Relaxed structures from a DFT study of NH adsorbed on Si-terminated C54-TiSi2(111)

They can include metastable forms and reference structures, such as a clean host or a free molecule. Learned potentials proposed many of the starting structures, and made any amorphous part.

A slab (HNSi48Ti24), relaxed in rev-vdW-DF2 with the first 30 atoms held:
74
Lattice="11.8869 0 0 -3.2621 11.4608 0 0 0 22.5" pbc="T T F"
Si 0.07 2.651 6
Si 6.014 2.651 6
Si 2.945 6.471 6
Si 8.889 6.471 6
Si -0.123 10.292 6
Si 5.82 10.292 6
Si 3.042 1.896 6.934
Si 8.986 1.896 6.934
Si -0.026 5.716 6.934
Si 5.917 5.716 6.934
Si 2.849 9.536 6.934
Si 8.792 9.536 6.934
Ti 5.072 0.384 7.256
Ti 11.016 0.384 7.256
Ti 2.004 4.204 7.256
Ti 7.947 4.204 7.256
Ti -1.065 8.024 7.256
Ti 4.879 8.024 7.256
Ti -0.968 3.448 8.19
Ti 4.975 3.448 8.19
Ti 1.907 7.269 8.19
Ti 7.85 7.269 8.19
Ti -1.162 11.089 8.19
Ti 4.782 11.089 8.19
Si 1.062 1.936 8.512
Si 7.005 1.936 8.512
Si 3.937 5.757 8.512
Si 9.88 5.757 8.512
Si 0.868 9.577 8.512
Si 6.812 9.577 8.512
Si 3.992 1.2 9.44
Si 9.954 1.206 9.453
Si 0.926 5.038 9.455
Si 6.869 5.021 9.463
Si -2.138 8.845 9.456
Si 3.806 8.854 9.46
Si 8.855 3.44 9.722
Si 2.904 3.459 9.7
Si -0.142 7.276 9.732
Si 5.797 7.271 9.734
Si 2.725 11.098 9.731
Si 8.674 11.086 9.728
Si -0.047 2.712 10.537
Si 2.818 6.536 10.537
Si 8.772 6.521 10.534
Si -0.238 10.34 10.533
Si 5.715 10.336 10.544
Si 5.861 2.703 10.639
Ti 1.981 1.176 11.089
Ti 7.951 1.169 11.103
Ti -1.079 5.003 11.121
Ti 4.852 5.019 11.101
Ti 1.806 8.833 11.142
Ti 7.748 8.815 11.13
Ti 4.934 0.44 11.927
Ti 10.885 0.442 11.89
Ti 1.874 4.261 11.882
Ti 7.847 4.273 11.903
Ti -1.209 8.08 11.895
Ti 4.739 8.087 11.903
Si 9.795 2.739 12.231
Si 3.821 2.751 12.248
Si 3.645 10.394 12.247
Si 6.673 6.545 12.265
Si 0.751 6.562 12.26
Si -2.323 10.383 12.262
Si 0.248 2.569 12.892
Si 3.099 6.399 12.891
Si 9.017 6.439 12.893
Si 0.007 10.222 12.887
Si 5.976 10.235 12.908
Si 6.511 2.51 12.997
N 4.899 1.935 13.497
H 4.62 1.791 14.47

A slab (HNSi48Ti24), relaxed in rev-vdW-DF2 with the first 30 atoms held:
74
Lattice="11.8869 0 0 -3.2621 11.4608 0 0 0 22.5" pbc="T T F"
Si 0.07 2.651 6
Si 6.014 2.651 6
Si 2.945 6.471 6
Si 8.889 6.471 6
Si -0.123 10.292 6
Si 5.82 10.292 6
Si 3.042 1.896 6.934
Si 8.986 1.896 6.934
Si -0.026 5.716 6.934
Si 5.917 5.716 6.934
Si 2.849 9.536 6.934
Si 8.792 9.536 6.934
Ti 5.072 0.384 7.256
Ti 11.016 0.384 7.256
Ti 2.004 4.204 7.256
Ti 7.947 4.204 7.256
Ti -1.065 8.024 7.256
Ti 4.879 8.024 7.256
Ti -0.968 3.448 8.19
Ti 4.975 3.448 8.19
Ti 1.907 7.269 8.19
Ti 7.85 7.269 8.19
Ti -1.162 11.089 8.19
Ti 4.782 11.089 8.19
Si 1.062 1.936 8.512
Si 7.005 1.936 8.512
Si 3.937 5.757 8.512
Si 9.88 5.757 8.512
Si 0.868 9.577 8.512
Si 6.812 9.577 8.512
Si 4.017 1.211 9.446
Si 3.792 8.844 9.449
Si 9.942 1.206 9.456
Si 0.926 5.024 9.461
Si 6.861 5.043 9.452
Si -2.14 8.851 9.454
Si 2.911 3.437 9.73
Si -0.137 7.272 9.732
Si 5.789 7.282 9.74
Si 2.719 11.084 9.723
Si 8.667 11.093 9.72
Si 8.869 3.452 9.755
Si 5.889 2.708 10.524
Si 2.814 6.504 10.538
Si -0.228 10.335 10.532
Si 5.675 10.343 10.535
Si -0.054 2.709 10.589
Si 8.759 6.525 10.558
Ti 2.015 1.163 11.077
Ti 7.913 1.184 11.11
Ti 4.855 5.003 11.133
Ti 1.799 8.812 11.128
Ti 7.718 8.844 11.109
Ti -1.113 4.997 11.219
Ti 10.921 0.41 11.911
Ti 4.938 0.46 11.886
Ti 1.841 4.25 11.901
Ti 7.85 4.342 11.93
Ti -1.181 8.097 11.877
Ti 4.683 8.1 11.882
Si 9.806 2.584 12.244
Si -2.296 10.367 12.224
Si 3.795 2.741 12.276
Si 0.718 6.543 12.297
Si 6.604 6.582 12.274
Si 3.616 10.402 12.263
Si 0.427 2.399 12.914
Si 6.149 2.648 12.873
N 9.653 4.187 12.914
Si 3.054 6.422 12.896
Si 8.791 6.916 12.936
Si 0.034 10.249 12.894
Si 5.96 10.222 12.886
H 9.94 4.452 13.859

A slab (HNSi48Ti24), relaxed in rev-vdW-DF2 with the first 30 atoms held:
74
Lattice="11.8869 0 0 -3.2621 11.4608 0 0 0 22.5" pbc="T T F"
Si 0.07 2.651 6
Si 6.014 2.651 6
Si 2.945 6.471 6
Si 8.889 6.471 6
Si -0.123 10.292 6
Si 5.82 10.292 6
Si 3.042 1.896 6.934
Si 8.986 1.896 6.934
Si -0.026 5.716 6.934
Si 5.917 5.716 6.934
Si 2.849 9.536 6.934
Si 8.792 9.536 6.934
Ti 5.072 0.384 7.256
Ti 11.016 0.384 7.256
Ti 2.004 4.204 7.256
Ti 7.947 4.204 7.256
Ti -1.065 8.024 7.256
Ti 4.879 8.024 7.256
Ti -0.968 3.448 8.19
Ti 4.975 3.448 8.19
Ti 1.907 7.269 8.19
Ti 7.85 7.269 8.19
Ti -1.162 11.089 8.19
Ti 4.782 11.089 8.19
Si 1.062 1.936 8.512
Si 7.005 1.936 8.512
Si 3.937 5.757 8.512
Si 9.88 5.757 8.512
Si 0.868 9.577 8.512
Si 6.812 9.577 8.512
Si -2.13 8.838 9.45
Si 3.996 1.215 9.452
Si 9.963 1.206 9.454
Si 0.932 5.022 9.462
Si 6.867 5.026 9.455
Si 3.808 8.857 9.46
Si 2.918 3.449 9.726
Si 8.867 3.438 9.739
Si -0.151 7.257 9.727
Si 5.788 7.276 9.728
Si 2.724 11.108 9.73
Si 8.677 11.077 9.736
Si -0.046 2.686 10.539
Si 2.813 6.539 10.531
Si 8.768 6.494 10.536
Si -0.258 10.332 10.545
Si 5.887 2.738 10.623
Si 5.738 10.366 10.574
Ti 2.001 1.183 11.133
Ti 7.947 1.182 11.109
Ti -1.079 4.984 11.128
Ti 4.832 5.028 11.07
Ti 1.782 8.83 11.124
Ti 7.757 8.793 11.093
Ti 4.888 0.415 11.898
Ti 10.885 0.428 11.908
Ti 1.904 4.249 11.905
Ti 7.794 4.234 11.898
Ti -1.207 8.064 11.891
Ti 4.768 8.1 11.921
Si 3.688 10.387 12.111
Si 3.944 2.751 12.249
Si 0.763 6.55 12.246
Si 6.681 6.519 12.238
Si 9.747 2.725 12.301
Si -2.325 10.358 12.263
Si 0.21 2.609 12.893
Si 3.11 6.421 12.884
Si 9.02 6.404 12.896
Si 6.156 10.079 12.926
Si 0.014 10.199 12.91
N 6.805 0.553 13.046
Si 6.319 2.384 12.998
H 7.125 0.375 14.008

A slab (HNSi48Ti24), relaxed in rev-vdW-DF2 with the first 30 atoms held:
74
Lattice="11.8869 0 0 -3.2621 11.4608 0 0 0 22.5" pbc="T T F"
Si 0.07 2.651 6
Si 6.014 2.651 6
Si 2.945 6.471 6
Si 8.889 6.471 6
Si -0.123 10.292 6
Si 5.82 10.292 6
Si 3.042 1.896 6.934
Si 8.986 1.896 6.934
Si -0.026 5.716 6.934
Si 5.917 5.716 6.934
Si 2.849 9.536 6.934
Si 8.792 9.536 6.934
Ti 5.072 0.384 7.256
Ti 11.016 0.384 7.256
Ti 2.004 4.204 7.256
Ti 7.947 4.204 7.256
Ti -1.065 8.024 7.256
Ti 4.879 8.024 7.256
Ti -0.968 3.448 8.19
Ti 4.975 3.448 8.19
Ti 1.907 7.269 8.19
Ti 7.85 7.269 8.19
Ti -1.162 11.089 8.19
Ti 4.782 11.089 8.19
Si 1.062 1.936 8.512
Si 7.005 1.936 8.512
Si 3.937 5.757 8.512
Si 9.88 5.757 8.512
Si 0.868 9.577 8.512
Si 6.812 9.577 8.512
Si 4.014 1.209 9.446
Si 0.934 5.027 9.437
Si 9.947 1.219 9.459
Si 6.872 5.012 9.467
Si 3.802 8.829 9.464
Si -2.155 8.856 9.454
Si 2.914 3.444 9.738
Si 8.882 3.471 9.707
Si -0.15 7.288 9.721
Si 5.803 7.261 9.734
Si 2.711 11.062 9.719
Si 8.654 11.111 9.762
Si 5.906 2.695 10.549
Si 2.813 6.509 10.542
Si 8.757 6.52 10.549
Si -0.246 10.313 10.519
Si 5.692 10.347 10.548
Si -0.074 2.689 10.63
Ti -1.078 5.054 11.02
Ti 2.02 1.157 11.079
Ti 7.899 1.162 11.079
Ti 4.858 4.981 11.139
Ti 1.798 8.815 11.134
Ti 7.725 8.81 11.117
Ti 4.952 0.449 11.88
Ti 10.756 0.547 11.936
Ti 7.935 4.138 11.93
Ti 1.819 4.25 11.904
Ti 4.75 8.036 11.905
Ti -1.228 8.102 11.895
Si 3.772 2.737 12.24
Si 6.726 6.489 12.235
Si -2.396 10.409 12.242
Si 0.726 6.577 12.262
Si 3.638 10.363 12.271
N 9.024 1.964 12.619
Si 10.342 3.153 12.572
Si 6.02 2.72 12.931
Si 3.057 6.404 12.9
Si 9.056 6.397 12.919
Si 6.002 10.107 12.905
Si -0.058 10.321 12.879
Si 0.58 2.256 13.044
H 8.723 1.668 13.554

A slab (HNSi48Ti24), relaxed in rev-vdW-DF2 with the first 30 atoms held:
74
Lattice="11.8869 0 0 -3.2621 11.4608 0 0 0 22.5" pbc="T T F"
Si 0.07 2.651 6
Si 6.014 2.651 6
Si 2.945 6.471 6
Si 8.889 6.471 6
Si -0.123 10.292 6
Si 5.82 10.292 6
Si 3.042 1.896 6.934
Si 8.986 1.896 6.934
Si -0.026 5.716 6.934
Si 5.917 5.716 6.934
Si 2.849 9.536 6.934
Si 8.792 9.536 6.934
Ti 5.072 0.384 7.256
Ti 11.016 0.384 7.256
Ti 2.004 4.204 7.256
Ti 7.947 4.204 7.256
Ti -1.065 8.024 7.256
Ti 4.879 8.024 7.256
Ti -0.968 3.448 8.19
Ti 4.975 3.448 8.19
Ti 1.907 7.269 8.19
Ti 7.85 7.269 8.19
Ti -1.162 11.089 8.19
Ti 4.782 11.089 8.19
Si 1.062 1.936 8.512
Si 7.005 1.936 8.512
Si 3.937 5.757 8.512
Si 9.88 5.757 8.512
Si 0.868 9.577 8.512
Si 6.812 9.577 8.512
Si 6.883 5.036 9.447
Si 3.783 8.87 9.434
Si 3.988 1.208 9.454
Si 9.94 1.2 9.456
Si 0.94 5.03 9.457
Si -2.142 8.846 9.458
Si 8.87 3.448 9.733
Si 2.911 3.456 9.721
Si -0.15 7.264 9.716
Si 5.766 7.278 9.724
Si 2.727 11.109 9.719
Si 8.674 11.09 9.731
Si -0.064 2.687 10.549
Si 5.907 2.681 10.54
Si 8.787 6.526 10.548
Si -0.256 10.35 10.532
Si 5.699 10.329 10.534
Si 2.845 6.553 10.626
Ti 1.983 1.176 11.122
Ti 7.944 1.176 11.121
Ti -1.064 4.999 11.126
Ti 4.874 4.98 11.069
Ti 1.764 8.845 11.055
Ti 7.746 8.824 11.156
Ti 4.935 0.429 11.89
Ti 10.887 0.436 11.895
Ti 1.88 4.231 11.918
Ti 7.816 4.245 11.9
Ti -1.172 8.06 11.898
Ti 4.687 8.035 12.051
Si 3.839 2.704 12.209
Si 6.734 6.531 12.156
Si 0.854 6.568 12.186
Si 3.627 10.4 12.234
Si 9.776 2.736 12.261
Si -2.305 10.374 12.254
Si 0.226 2.59 12.914
Si 6.168 2.579 12.905
Si 9.05 6.402 12.912
Si 0.034 10.22 12.887
Si 5.951 10.26 12.885
Si 3.288 5.93 13.071
N 3.922 7.358 13.757
H 3.487 7.855 14.536
